Relaxed surfaces of In25Se24 (Cm)

Miller indices refer to the conventional cell with roughly a = 14.0 Å, b = 24.2 Å, c = 9.6 Å, beta = 119.0°. A slab's termination, or an adsorbate's site, needn't be the most stable one. Unless it was free, the lattice is the bulk crystal's, which may come from another functional.

A (001) slab (50 In and 48 Se atoms), relaxed in r2SCAN+rVV10 with the first 48 atoms held:
98
Lattice="14.0841 0 0 -7.042 12.2374 0 0 0 28.2681" pbc="T T F"
In 9.39 0 11.275
In 5.923 2.018 11.326
In 9.359 4.118 11.327
In 5.824 6.055 11.34
In -1.218 6.183 11.34
In 2.317 8.12 11.327
In -1.119 10.219 11.326
In 2.611 0 11.414
In -1.304 2.389 11.401
In 2.357 4.094 11.36
In -4.685 8.143 11.36
In 5.738 9.848 11.401
Se 11.794 0 12.391
Se 1.17 2.036 12.52
Se -5.872 10.201 12.52
Se 8.268 2.041 12.559
Se 4.71 4.008 12.591
Se 1.123 6.116 12.575
Se 8.165 6.121 12.575
Se -2.332 8.229 12.591
Se 1.226 10.196 12.559
Se 4.884 0 12.708
Se 11.607 4.3 12.735
Se 4.565 7.938 12.735
Se 9.541 0 15.533
Se 2.28 4.213 15.549
Se 9.322 8.024 15.549
Se -1.155 2.072 15.633
Se 5.887 10.166 15.633
Se 2.339 0 15.658
Se 5.904 2.038 15.741
Se 9.386 4.044 15.676
Se -1.2 6.146 15.691
Se 5.842 6.091 15.691
Se 2.344 8.193 15.676
Se -1.138 10.199 15.741
In 3.424 2.212 16.806
In -3.618 10.025 16.806
In 7.267 0 16.873
In 14.065 0 16.852
In 10.597 2.022 16.89
In -0.01 4.108 16.893
In 7.057 4.09 16.945
In 10.53 6.087 16.909
In 3.488 6.15 16.909
In 0.015 8.147 16.945
In 7.032 8.129 16.893
In 3.555 10.215 16.89
Se 4.847 0 7.176
Se -2.417 4.228 7.173
Se 4.625 8.009 7.173
Se 8.243 2.073 7.277
Se 4.704 4.042 7.302
Se 1.149 6.096 7.318
Se 8.191 6.141 7.318
Se -2.338 8.195 7.302
Se 1.201 10.165 7.277
Se 11.744 0 7.357
Se 1.212 2.043 7.378
Se -5.83 10.195 7.378
In -1.259 2.243 8.449
In 5.783 9.994 8.449
In 2.569 0 8.511
In 9.366 0 8.5
In 5.908 2.023 8.527
In 9.385 4.112 8.53
In 5.841 6.083 8.543
In -1.201 6.155 8.543
In 2.343 8.125 8.53
In -1.134 10.214 8.527
In 2.372 4.096 8.574
In -4.67 8.141 8.574
In 13.982 0 10.097
In 4.597 0 18.478
In 14.074 0 19.634
In 10.616 2.02 19.69
In -0.028 4.129 19.696
In 7.052 4.096 19.721
In 10.517 6.06 19.709
In 3.475 6.178 19.709
In 0.01 8.141 19.721
In 7.014 8.109 19.696
In 3.574 10.218 19.69
In 7.308 0 19.772
In 3.37 2.396 19.763
In -3.672 9.842 19.763
Se 2.393 0 20.74
Se -1.121 2.046 20.92
Se 5.854 2.039 20.863
Se -1.225 6.13 20.948
Se 5.817 6.107 20.948
Se -1.188 10.198 20.863
Se 5.921 10.192 20.92
Se 9.403 4.01 20.953
Se 2.361 8.227 20.953
Se 9.576 0 21.074
Se 2.213 4.306 21.121
Se 9.255 7.931 21.121

A (110) slab (50 In and 48 Se atoms), relaxed in r2SCAN+rVV10 with the first 53 atoms held:
98
Lattice="9.5901 0 0 3.4467 13.6918 0 0 0 35.8553" pbc="T T F"
Se 11.321 9.27 12.085
In 4.108 0.208 12.23
In 5.791 7.036 12.156
Se 9.547 2.504 12.304
Se 8.119 7.769 13.21
In 1.657 0.811 13.441
In 3.362 7.65 13.401
Se 6.331 0.834 13.529
Se 3.453 12.489 13.935
Se 1.704 5.658 13.973
In 7.519 10.25 13.957
In 5.761 3.38 14.05
In 5.088 10.84 15.204
In 3.322 3.983 15.253
Se 9.742 10.836 15.272
Se 7.911 4.075 15.435
In 7.53 6.813 15.565
Se 3.311 8.935 15.726
Se 1.704 1.955 15.831
In 9.237 13.367 15.85
In 4.967 7.318 16.965
Se 8.119 0.083 17.067
In 3.362 0.306 17.086
Se 9.717 7.219 17.163
Se 3.435 5.168 17.614
Se 5.178 11.975 17.598
In 7.53 2.542 17.708
In 9.286 9.778 17.672
In 6.99 5.436 18.147
In 4.967 3.363 18.95
In 6.867 10.386 18.894
Se 9.717 3.58 18.989
Se 11.511 10.351 19.006
Se 5.253 8.366 19.442
Se 3.311 1.403 19.505
In 10.966 12.89 19.503
In 9.457 6.206 19.683
In 8.535 13.538 20.721
Se 3.598 13.594 20.758
Se 2.108 6.811 20.888
In 6.906 6.829 20.923
In 9.286 2.459 21.344
Se 5.253 4.722 21.27
Se 6.899 11.535 21.285
In 11.001 9.324 21.397
In 6.867 3.075 22.563
Se 1.921 3.186 22.602
In 8.551 9.935 22.604
Se 3.634 9.992 22.675
Se 5.178 1.087 23.062
In 12.684 12.545 23.133
In 11.001 5.717 23.208
Se 6.851 8.012 23.282
In 4.118 13.126 6.172
In 10.806 4.836 7.361
Se 0.755 1.913 7.878
In 11.508 11.623 7.872
Se 6.19 11.746 7.89
Se 4.25 4.842 8.048
Se 9.694 9.751 8.247
In 3.965 7.227 8.966
In 2.508 0.259 9.219
In 11.009 8.151 9.674
Se 6.355 8.036 9.768
Se 4.829 1.287 9.906
Se 9.731 5.887 10.013
In 5.799 10.621 10.224
In 9.663 0.881 10.261
In 4.074 3.767 10.42
Se 11.208 12.84 10.405
In 3.4 11.253 11.524
In 1.632 4.439 11.562
Se 8.001 11.351 11.632
Se 6.329 4.479 11.726
Se 5.483 13.161 24.174
Se 3.776 6.322 24.303
In 8.534 6.294 24.426
In 10.272 13.191 24.393
In 3.079 8.793 24.927
In 1.449 1.963 24.985
Se 6.966 4.233 24.957
Se 8.634 11.143 24.986
In 10.208 9.395 26.171
In 8.603 2.505 26.277
In 4.67 11.939 26.304
In 2.889 4.996 26.361
Se 3.546 2.527 26.457
Se 5.16 9.33 26.613
Se 6.707 0.668 26.781
Se 8.471 7.508 26.82
In 11.839 12.458 27.365
In 10.061 5.524 27.476
In 3.211 8.784 28.245
Se 4.549 13.241 28.589
Se 8.907 3.565 28.651
Se 10.778 10.341 28.664
Se 2.943 6.364 28.833
In 2.094 2.218 29.184

A (26-1) slab (100 In and 96 Se atoms), relaxed in r2SCAN+rVV10 with the first 70 atoms held:
196
Lattice="17.3726 0 0 -5.7111 23.7371 0 0 0 28.3042" pbc="T T F"
Se -0.915 16.493 11.635
Se 2.793 0.646 11.685
Se 11.578 0.701 11.69
Se 1.998 4.801 11.723
Se 0.921 8.636 11.672
Se 8.676 12.58 11.687
Se 7.672 16.472 11.687
Se -1.735 20.38 11.714
Se 6.788 20.483 11.652
Se 12.107 11.298 12.161
Se 5.503 3.376 12.342
Se 4.549 7.425 12.365
Se 13.235 7.428 12.369
Se 2.711 15.315 12.386
Se 11.374 15.257 12.414
Se 1.899 19.249 12.395
Se 0.784 23.171 12.417
Se 9.493 23.224 12.38
Se 14.011 3.613 12.539
Se 3.6 11.361 12.463
Se 10.317 19.067 12.504
In 4.696 17.968 13.166
In -0.806 12.372 13.95
In 9.702 4.456 14.118
In 8.772 8.398 14.129
In -1.782 16.342 14.144
In 1.946 0.473 14.183
In 10.676 0.515 14.179
In 1.016 4.488 14.172
In 0.042 8.374 14.164
In 13.709 11.624 14.195
In 7.835 12.342 14.19
In -2.755 20.237 14.161
In 5.977 20.463 14.247
In 6.951 16.136 14.268
In 7.008 3.802 14.473
In 14.738 7.734 14.545
In 6.073 7.763 14.5
In 12.914 15.681 14.542
In 15.694 3.868 14.583
In 5.145 11.68 14.594
In 11.928 19.57 14.557
In 2.266 23.627 14.566
In 10.931 23.575 14.571
In 4.165 15.432 14.692
In 3.119 19.896 14.793
Se 10.685 6.766 14.988
Se 2.825 2.798 15.12
Se 9.675 10.684 15.131
Se 0.006 14.674 15.148
Se -1.914 22.56 15.123
Se 11.511 2.826 15.167
Se 1.893 6.771 15.183
Se 0.889 10.662 15.182
Se 8.855 14.571 15.21
Se -0.915 18.629 15.185
Se 7.672 18.573 15.18
Se 6.877 22.729 15.218
Se 5.325 5.488 15.656
Se 10.382 21.303 15.837
Se 6.452 1.618 15.864
Se 15.139 1.616 15.86
Se 4.592 9.448 15.91
Se 13.301 9.505 15.881
Se 12.489 13.44 15.89
Se 2.711 17.414 15.875
Se 11.374 17.362 15.912
Se 14.19 5.552 15.958
Se 3.534 13.258 16
Se 1.517 21.54 16.034
In -1.533 12.259 6.432
In 3.858 7.22 7.002
In 4.578 15.662 7.047
In 10.061 19.229 7.018
In 4.552 3.133 7.085
In 15.792 3.829 7.369
In 7.812 4.104 7.409
In 7.019 7.997 7.424
In 9.746 0.381 7.811
In -0.718 8.227 7.798
In 6.882 12.122 7.831
In -2.802 16.111 7.815
Se 6.141 18.397 7.904
In -4.382 19.891 7.869
In 1.124 0.23 8.145
Se 9.192 6.414 8.086
Se 0.118 10.613 8.099
Se -0.856 14.501 8.103
Se 7.431 14.588 8.125
In 3.803 19.661 8.148
Se 5.444 21.958 8.065
Se 10.628 2.699 8.165
Se 0.837 6.269 8.152
In 13.968 7.569 8.175
Se 8.68 10.347 8.162
In 4.178 11.521 8.19
In 13.47 11.62 8.164
In 11.9 15.459 8.163
Se -1.977 18.514 8.17
In 1.401 23.398 8.166
Se 1.662 2.695 8.257
Se 2.298 17.455 8.272
Se -2.788 22.143 8.259
In 10.083 23.375 8.541
Se 5.088 5.351 8.736
Se 1.339 20.868 8.723
Se 13.485 5.174 8.835
Se 2.845 13.603 8.787
Se 12.181 9.274 8.853
Se 11.239 13.095 8.869
Se 14.317 1.648 8.951
Se 10.229 17.162 9.037
Se 5.294 1.131 9.1
Se 3.451 9.25 9.052
Se 9.267 21.037 9.121
In 5.974 18.139 10.473
In 9.753 2.379 10.65
In -0.835 10.32 10.606
In -1.791 14.19 10.59
In 0.102 6.32 10.714
In 8.756 6.308 10.673
In 7.832 10.257 10.701
In 6.84 14.187 10.673
In 3.131 17.384 10.704
In -2.748 18.152 10.741
In 5.003 22.158 10.747
In -3.663 21.968 10.844
In 1.005 2.503 10.851
In 7.031 1.692 11.039
In 13.802 9.613 11.021
In 12.839 13.574 11.026
In 6.093 5.674 11.114
In 14.784 5.683 11.109
In 5.114 9.635 11.084
In 4.177 13.539 11.084
In 11.893 17.505 11.093
In 10.942 21.284 11.191
In 2.357 21.502 11.159
In 15.631 1.906 11.262
Se 0.119 12.611 11.476
Se 10.621 4.645 11.624
Se 9.658 8.618 11.623
In 9.673 6.451 17.444
In 1.989 2.625 17.535
In 8.627 10.272 17.565
In 7.632 14.339 17.574
In 6.786 18.395 17.596
In -2.712 22.052 17.647
In 0.961 6.846 17.7
In 5.845 22.592 17.682
In 11.581 2.839 17.789
In 6.944 5.828 17.78
In 0.214 10.621 17.846
In -0.247 14.629 17.824
In -1.657 18.375 17.835
In 16.569 1.935 17.968
In 11.982 21.4 18.024
In 15.651 6.233 18.105
In 14.841 9.903 18.071
In 3.969 17.728 18.095
In 12.943 17.778 18.094
In 3.155 22.005 18.083
In 5.964 9.821 18.154
In 5.039 13.529 18.165
In -2.899 13.998 18.254
In 6.975 1.799 18.426
In 11.472 13.201 18.378
Se 10.279 8.664 18.736
Se 1.95 8.927 18.734
Se 0.32 16.945 18.707
Se -0.884 20.679 18.733
Se 3.501 0.768 18.787
Se 1.195 12.802 18.817
Se 7.397 20.71 18.848
Se 12.637 0.865 18.889
Se 2.527 4.91 18.86
Se 11.272 5 18.919
Se 9.1 12.583 18.937
Se 8.367 16.594 18.856
Se 12.489 15.42 19.349
Se 11.284 19.334 19.323
Se 5.838 7.563 19.412
Se 14.115 7.799 19.374
Se 13.441 11.805 19.38
Se 6.367 3.938 19.478
Se 15.506 3.87 19.53
Se 10.82 23.434 19.472
Se 4.735 11.508 19.638
Se 3.945 15.535 19.627
Se 2.996 19.743 19.574
Se 1.952 23.548 19.737
In 1.315 0.974 20.221
In 0.644 3.746 20.218
In 6.171 16.772 20.319
In 5.523 19.576 20.319
In 8.426 7.603 20.81

A (11-1) slab (50 In and 48 Se atoms), relaxed in r2SCAN+rVV10 with the first 59 atoms held:
98
Lattice="12.5744 0 0 -5.2588 13.103 0 0 0 34.0998" pbc="T T F"
Se 5.251 3.363 11.612
Se 2.666 9.923 11.597
Se 11.732 0.934 12.338
Se 9.07 7.532 12.426
In 5.348 0.862 12.488
In 2.684 7.412 12.459
Se 5.287 7.129 12.906
In 0.815 2.884 13.002
In -1.758 9.44 13.008
Se 7.925 0.689 13.078
Se -0.914 4.742 13.806
In 5.285 4.67 13.912
In 2.703 11.262 13.893
Se -3.453 11.203 14.048
In 0.807 6.662 14.393
In 3.501 0.107 14.451
Se 7.853 4.49 14.546
Se 5.259 11.021 14.525
In 5.306 8.39 15.208
Se 1.754 1.916 15.291
Se -0.827 8.532 15.316
In 7.943 1.983 15.396
In 3.417 3.896 15.842
In 0.866 10.514 15.848
Se 10.546 1.896 15.918
Se 7.866 8.247 16.069
Se 1.549 5.582 16.706
Se -0.827 12.345 16.776
In 5.306 12.523 16.79
In 7.926 5.735 16.891
In 3.313 7.444 17.188
In 6.066 1.25 17.336
Se -2.065 5.564 17.469
Se -4.709 12.054 17.526
In 5.079 9.734 17.887
Se 1.918 9.645 18.119
Se 4.345 3.072 18.182
In 10.544 3.055 18.309
In 8.131 9.525 18.433
In 6.074 4.992 18.823
Se 0.538 2.765 18.901
Se -1.854 9.342 18.911
In 3.313 11.906 18.895
Se 4.416 6.886 19.631
In 0.611 0.272 19.815
Se 6.808 0.51 19.78
In -1.968 6.84 19.79
In 8.676 2.342 20.262
Se 0.61 6.575 20.345
Se 3.194 0.015 20.36
In 6.228 8.741 20.482
Se 4.416 10.689 21.086
In 0.627 4.064 21.207
Se 7.013 4.184 21.174
In -1.968 10.617 21.236
Se 3.231 3.78 21.654
In 6.074 12.639 21.75
In 8.76 6.092 21.756
Se 0.61 10.444 21.826
Se 0.176 5.369 7.163
Se -3.695 11.8 7.755
In 0.336 3.245 8.463
In -3.201 9.194 8.732
Se 2.842 2.427 8.765
Se -0.336 9.03 8.757
In 6.473 12.319 8.978
In -0.124 6.489 9.493
In -2.579 13.087 9.782
In 10.971 1.976 9.998
Se 2.546 6.199 10.176
In 7.195 7.639 10.238
Se 0.044 12.719 10.159
Se 9.087 3.547 10.746
Se 6.55 10.414 10.868
In 0.054 10.211 11.04
In 2.679 3.71 11.083
In -1.972 5.572 11.419
In -4.294 12.169 11.778
Se 9.599 1.377 22.574
In 3.272 1.327 22.703
In 0.698 7.909 22.69
Se 7.038 7.846 22.801
In -1.262 3.301 23.14
In -3.864 9.864 23.186
Se 3.235 7.749 23.289
Se 5.796 1.271 23.385
In 2.841 5.316 23.729
In 0.177 11.958 23.907
Se 9.679 5.178 24.04
Se 7.003 11.707 24.036
In 1.402 0.585 24.662
In -1.163 7.154 24.653
Se -0.398 2.358 25.5
Se -2.973 8.909 25.539
In 0.965 4.575 25.674
In -1.701 11.161 25.806
Se -0.278 6.321 26.954
Se -3.041 12.886 27.005

A (010) slab (25 In and 24 Se atoms), relaxed in r2SCAN+rVV10 with the first 16 atoms held:
49
Lattice="9.5901 0 0 -2.6967 12.2818 0 0 0 24.5593" pbc="T T F"
Se 7.874 2.279 11.243
In 4.072 4.393 11.207
In 1.641 5.772 11.239
Se 6.295 5.83 11.273
Se 1.731 8.42 11.298
In -2.071 10.534 11.335
In 5.088 11.912 11.302
Se 0.152 11.971 11.268
Se 4.672 2.612 13.089
Se -0.136 5.383 13.176
In 2.344 1.341 13.272
In -0.085 2.729 13.281
In 5.839 7.501 13.295
In 3.42 8.866 13.299
Se 3.453 11.518 13.345
Se -1.526 8.951 13.381
Se 7.929 2.317 7.108
Se 6.416 5.979 7.145
Se 1.751 8.522 7.134
Se 0.258 12.06 7.156
In 4.319 4.704 7.601
In 1.872 6.072 7.616
In -1.815 10.786 7.719
In 5.331 12.167 7.692
In 2.371 1.326 9.176
In -0.078 2.696 9.152
Se 4.658 2.701 9.214
Se -0.062 5.36 9.212
In 5.797 7.48 9.196
In 3.339 8.848 9.187
Se 3.371 11.505 9.28
Se -1.492 8.804 9.361
In 4.13 4.374 14.953
In 1.676 5.805 15.089
Se 1.563 8.473 15.184
Se 7.9 2.385 15.342
Se 6.344 5.794 15.266
Se 0.139 11.919 15.296
In 5.087 12.02 15.45
In -2.146 10.487 15.507
In 3.47 9.299 16.772
In 2.284 1.581 16.956
In 5.665 7.627 17.052
Se 4.482 2.987 17.23
Se 3.389 11.715 17.424
Se -1.721 8.823 17.47
In -0.218 2.842 17.591
Se 0.854 5.341 17.562
In 3.586 5.444 18.128

A (021) slab (50 In and 48 Se atoms), relaxed in r2SCAN+rVV10 with the first 58 atoms held:
98
Lattice="14.0841 0 0 2.3482 14.822 0 0 0 31.4693" pbc="T T F"
In 4.687 2.122 11.627
In 11.754 2.107 11.681
Se 3.542 4.514 11.737
Se 10.6 4.481 11.845
In 8.12 3.736 12.625
Se 9.407 11.25 12.655
In 1.209 3.846 12.802
Se 14.237 6.281 12.823
In 10.52 13.645 12.778
In 3.478 13.751 12.85
Se 7.035 6.211 12.926
Se 2.219 11.41 12.939
Se 5.82 13 13.832
Se 12.862 13.004 13.834
In 4.665 0.536 13.932
In 4.677 5.537 13.912
In 11.963 5.525 13.929
In 11.747 0.537 13.972
Se 10.6 7.846 14.145
Se 3.542 7.935 14.075
In 8.086 1.921 14.968
Se 9.261 14.413 14.992
Se 2.365 14.735 15.037
In 1.229 2.27 15.115
In 1.209 7.185 15.084
In 8.12 7.39 15.122
In 9.296 4.626 15.244
Se 14.082 9.539 15.223
Se 6.976 9.751 15.213
Se 3.574 1.555 16.12
Se 10.56 1.582 16.091
In 4.697 3.965 16.212
In 12.002 3.887 16.327
In 4.687 8.906 16.264
In 11.754 8.861 16.296
Se 10.538 11.221 16.39
Se 3.496 11.266 16.421
Se 7.1 3.335 17.134
Se 14.274 3.157 17.395
In 1.229 5.603 17.392
In 15.227 10.531 17.393
In 8.184 10.583 17.429
Se 14.018 12.897 17.363
Se 7.04 12.965 17.563
In 8.086 5.866 17.664
Se 3.574 4.926 18.424
Se 10.56 4.943 18.389
In 11.729 12.225 18.532
In 4.665 7.335 18.578
In 11.747 7.297 18.592
In 4.711 12.211 18.586
Se 10.584 14.618 18.642
Se 3.558 14.584 18.75
In 15.162 13.84 19.53
Se 14.101 6.532 19.56
In 15.214 8.927 19.682
Se 6.913 6.691 19.844
In 8.172 9.033 19.754
Se 13.043 12.715 7.113
Se 5.897 12.56 7.223
Se 2.309 14.424 8.321
Se 9.327 14.392 8.276
In 10.94 12.353 8.396
In 3.833 12.321 8.61
In 7.028 13.55 9.346
In 14.082 13.597 9.336
Se 3.5 1.15 9.494
Se 10.548 1.185 9.522
In 1.152 0.523 10.54
In 8.193 0.48 10.499
Se 6.98 2.838 10.457
Se 14.076 2.885 10.643
In 10.97 10.702 10.648
In 3.789 10.766 10.955
Se 5.92 9.599 11.539
Se 13.054 9.599 11.461
In 14.053 12.008 11.649
In 7.027 11.963 11.653
In 8.207 14.11 19.765
Se 11.871 1.413 19.963
Se 4.583 1.559 20.031
In 9.022 1.957 20.384
Se 3.478 8.236 20.721
Se 10.555 8.295 20.718
In 11.779 10.691 20.848
In 4.755 10.576 20.856
In 2.424 0.546 20.98
In 15.387 12.278 21.828
Se 14.104 9.93 21.872
Se 7.132 10.029 21.901
In 13.666 1.082 21.954
In 8.384 12.496 22.071
In 11.998 14.527 22.414
Se 10.832 11.942 22.92
In 5.217 13.442 22.93
Se 3.504 11.413 23.037
Se 14.584 14.158 23.517
Se 7.248 13.098 24.335

A (021) slab (75 In and 72 Se atoms), relaxed in r2SCAN+rVV10 with the first 62 atoms held:
147
Lattice="14.0841 0 0 2.3482 14.822 0 0 0 38.3739" pbc="T T F"
In 1.229 2.27 15.115
In 1.209 7.185 15.084
In 8.12 7.39 15.122
In 9.296 4.626 15.244
Se 14.082 9.539 15.223
Se 6.976 9.751 15.213
Se 3.574 1.555 16.12
Se 10.56 1.582 16.091
In 4.697 3.965 16.212
In 12.002 3.887 16.327
In 4.687 8.906 16.264
In 11.754 8.861 16.296
Se 10.538 11.221 16.39
Se 3.496 11.266 16.421
Se 7.1 3.335 17.134
Se 14.274 3.157 17.395
In 1.229 5.603 17.392
In 15.227 10.531 17.393
In 8.184 10.583 17.429
Se 14.018 12.897 17.363
Se 7.04 12.965 17.563
In 8.086 5.866 17.664
Se 3.574 4.926 18.424
Se 10.56 4.943 18.389
In 11.729 12.225 18.532
In 4.665 7.335 18.578
In 11.747 7.297 18.592
In 4.711 12.211 18.586
Se 10.584 14.618 18.642
Se 3.558 14.584 18.75
In 15.162 13.84 19.53
Se 14.101 6.532 19.56
Se 4.847 1.563 19.727
In 15.214 8.927 19.682
In 8.251 13.949 19.707
Se 11.729 1.492 19.831
Se 6.913 6.691 19.844
In 8.172 9.033 19.754
Se 3.472 8.285 20.739
Se 10.514 8.281 20.736
In 2.573 0.807 20.834
In 9.371 0.818 20.817
In 11.707 10.64 20.836
In 4.705 10.64 20.877
Se 1.21 3.128 21.05
Se 8.236 3.216 20.979
Se 13.955 9.695 21.896
Se 7.059 10.017 21.941
In 15.128 12.025 21.873
In 5.903 2.467 21.989
In 12.814 2.671 22.026
In 8.271 12.374 22.02
Se 4.692 4.821 22.127
Se 11.67 5.032 22.118
In 16.338 14.73 22.149
Se 3.518 11.685 22.996
Se 10.616 11.659 23.025
In 11.739 14.069 23.116
In 2.363 4.143 23.201
In 9.381 4.187 23.168
In 4.96 13.99 23.231
Se 1.148 6.503 23.294
Se 13.015 12.67 7.133
Se 5.931 12.645 7.151
Se 2.304 14.443 8.321
Se 9.35 14.387 8.284
In 10.947 12.323 8.491
In 3.87 12.361 8.534
In 7.034 13.558 9.313
In 14.074 13.575 9.32
Se 3.506 1.164 9.512
Se 10.554 1.183 9.525
In 1.152 0.517 10.533
In 8.197 0.467 10.488
Se 6.977 2.841 10.476
Se 14.084 2.9 10.647
In 10.907 10.676 10.717
In 3.84 10.754 10.803
Se 5.938 9.594 11.54
Se 13.013 9.593 11.542
In 4.682 2.139 11.637
In 7.024 11.96 11.611
In 14.06 11.973 11.615
In 11.759 2.118 11.663
Se 3.538 4.54 11.751
Se 10.584 4.497 11.86
In 8.141 3.688 12.64
Se 9.35 11.276 12.737
In 1.207 3.842 12.803
Se 14.207 6.268 12.839
Se 2.287 11.363 12.816
In 3.484 13.75 12.838
In 10.543 13.658 12.775
Se 7.058 6.15 12.982
Se 5.838 13.027 13.804
Se 12.893 13.028 13.817
In 4.668 0.542 13.924
In 11.76 0.542 13.948
In 4.656 5.536 13.928
In 11.939 5.532 13.939
Se 10.577 7.85 14.138
Se 3.535 7.933 14.071
In 8.1 1.93 14.986
Se 9.282 14.451 15.002
Se 2.363 14.732 15.036
Se 8.179 6.514 23.301
Se 14.152 13.428 24.033
Se 4.583 8.15 24.179
In 5.933 0.926 24.32
In 5.823 5.82 24.31
Se 7.231 13.292 24.296
In 12.901 5.881 24.359
In 12.761 1.152 24.537
Se 11.74 8.217 24.484
Se 1.157 0.265 25.244
Se 8.275 0.201 25.319
In 2.274 7.628 25.445
Se 8.272 9.822 25.413
In 2.391 2.635 25.521
In 9.381 2.608 25.473
In 9.425 7.467 25.476
Se 15.154 9.935 25.542
In 5.871 9.063 26.249
Se 4.737 1.872 26.488
Se 11.658 1.937 26.713
In 5.853 4.301 26.651
In 12.939 4.32 26.668
In 12.813 9.405 26.705
Se 4.796 11.43 26.692
Se 11.554 11.684 26.866
In 1.991 12.11 27.206
Se 8.197 3.52 27.626
Se 1.219 3.622 27.659
In 2.385 6.055 27.742
In 9.357 10.671 27.719
In 9.468 5.855 27.763
In 6.049 7.616 28.644
In 6.567 11.192 28.669
Se 4.706 5.309 28.797
Se 11.846 5.309 28.799
In 13.052 7.795 28.996
In 2.595 9.857 29.248
In 9.877 8.781 29.708
Se 1.427 7.286 29.826
Se 8.197 6.724 29.915
Se 5.21 9.503 30.305
Se 11.858 8.462 31.201

A (13-1) slab (50 In and 48 Se atoms), relaxed in r2SCAN+rVV10 with the first 31 atoms held:
98
Lattice="12.5744 0 0 -3.2021 18.6325 0 0 0 26.7153" pbc="T T F"
In 0.111 5.325 11.36
In 10.238 8.665 11.619
In 2.872 2.392 11.653
In 7.614 11.701 11.651
In 4.929 14.834 11.676
In 2.272 18.01 11.679
In 1.877 7.019 13.053
Se 11.29 6.831 13.216
Se 5.868 12.904 13.243
In 9.999 0.454 13.322
Se 3.811 0.575 13.349
Se 1.214 3.686 13.256
Se 8.545 9.846 13.297
In 9.399 15.983 13.318
Se 3.199 16.096 13.257
In 7.404 3.57 13.375
In 4.929 6.578 13.437
In 2.104 9.996 13.393
In -0.518 12.914 13.366
Se -3.174 18.626 13.584
Se 9.982 3.076 13.74
Se 7.518 6.192 13.773
Se 4.664 9.237 13.824
Se 2.085 12.592 13.786
Se -0.608 15.527 13.793
In 10.18 11.356 14.736
In 7.531 14.394 14.659
In 4.921 17.517 14.678
In 5.558 1.987 14.759
In 3.026 4.923 14.878
In 0.111 8.463 14.963
Se 2.029 6.849 7.468
Se 7.26 0.548 7.711
Se 4.33 3.931 7.721
Se -0.89 10.202 7.669
Se 9.313 12.959 7.703
Se 6.39 16.352 7.715
In 4.899 1.452 7.785
In 1.227 3.474 7.789
In -0.345 7.729 7.76
In 6.954 13.882 7.834
In 8.406 9.824 7.944
In 3.169 16.022 7.953
In 10.336 6.136 9.068
In -0.176 18.516 9.125
In 5.099 12.301 9.191
Se 11.086 3.87 9.955
In 2.16 7.014 10.047
Se 1.103 1.256 10.065
Se 8.444 7.457 10.107
Se 6.094 10.17 10.135
Se 3.16 13.634 10.125
Se 0.794 16.43 10.166
In 7.378 0.912 10.321
In 4.757 3.972 10.337
In -0.524 10.287 10.272
In 9.471 13.298 10.306
In 6.771 16.44 10.32
Se 9.951 0.421 10.673
Se 7.346 3.544 10.705
Se 4.698 6.586 10.73
Se 2.035 9.671 10.713
Se -0.522 12.894 10.715
Se 9.377 15.937 10.677
In 9.355 18.591 16.161
Se 1.283 6.423 16.291
Se 8.339 12.458 16.303
In -0.622 15.474 16.34
Se 5.721 15.527 16.263
Se 6.521 0.109 16.366
In 10.008 3.274 16.43
In 7.572 6.194 16.442
Se 3.869 3.084 16.49
In 4.806 9.49 16.473
Se -1.618 9.582 16.547
In 2.193 12.444 16.495
Se 10.062 5.78 16.952
Se 4.668 12.001 16.983
Se -0.778 18.016 17.016
Se 7.211 8.721 17.109
Se -0.098 2.428 17.2
Se 1.816 14.994 17.348
In 7.445 17.008 17.513
In 10.053 13.867 17.645
In 8.155 1.723 17.8
In 5.673 4.591 17.832
In 2.895 7.881 17.886
In 0.352 10.89 17.887
In 12.051 0.781 19.254
Se 4.219 6.181 19.338
Se 8.667 15.427 19.262
In 0.057 14.882 19.365
In -1.827 17.169 19.363
Se 6.32 18.601 19.357
Se 6.617 2.87 19.479
Se 1.298 9.116 19.455
Se -1.13 12.496 19.491
In 6.683 7.719 19.82
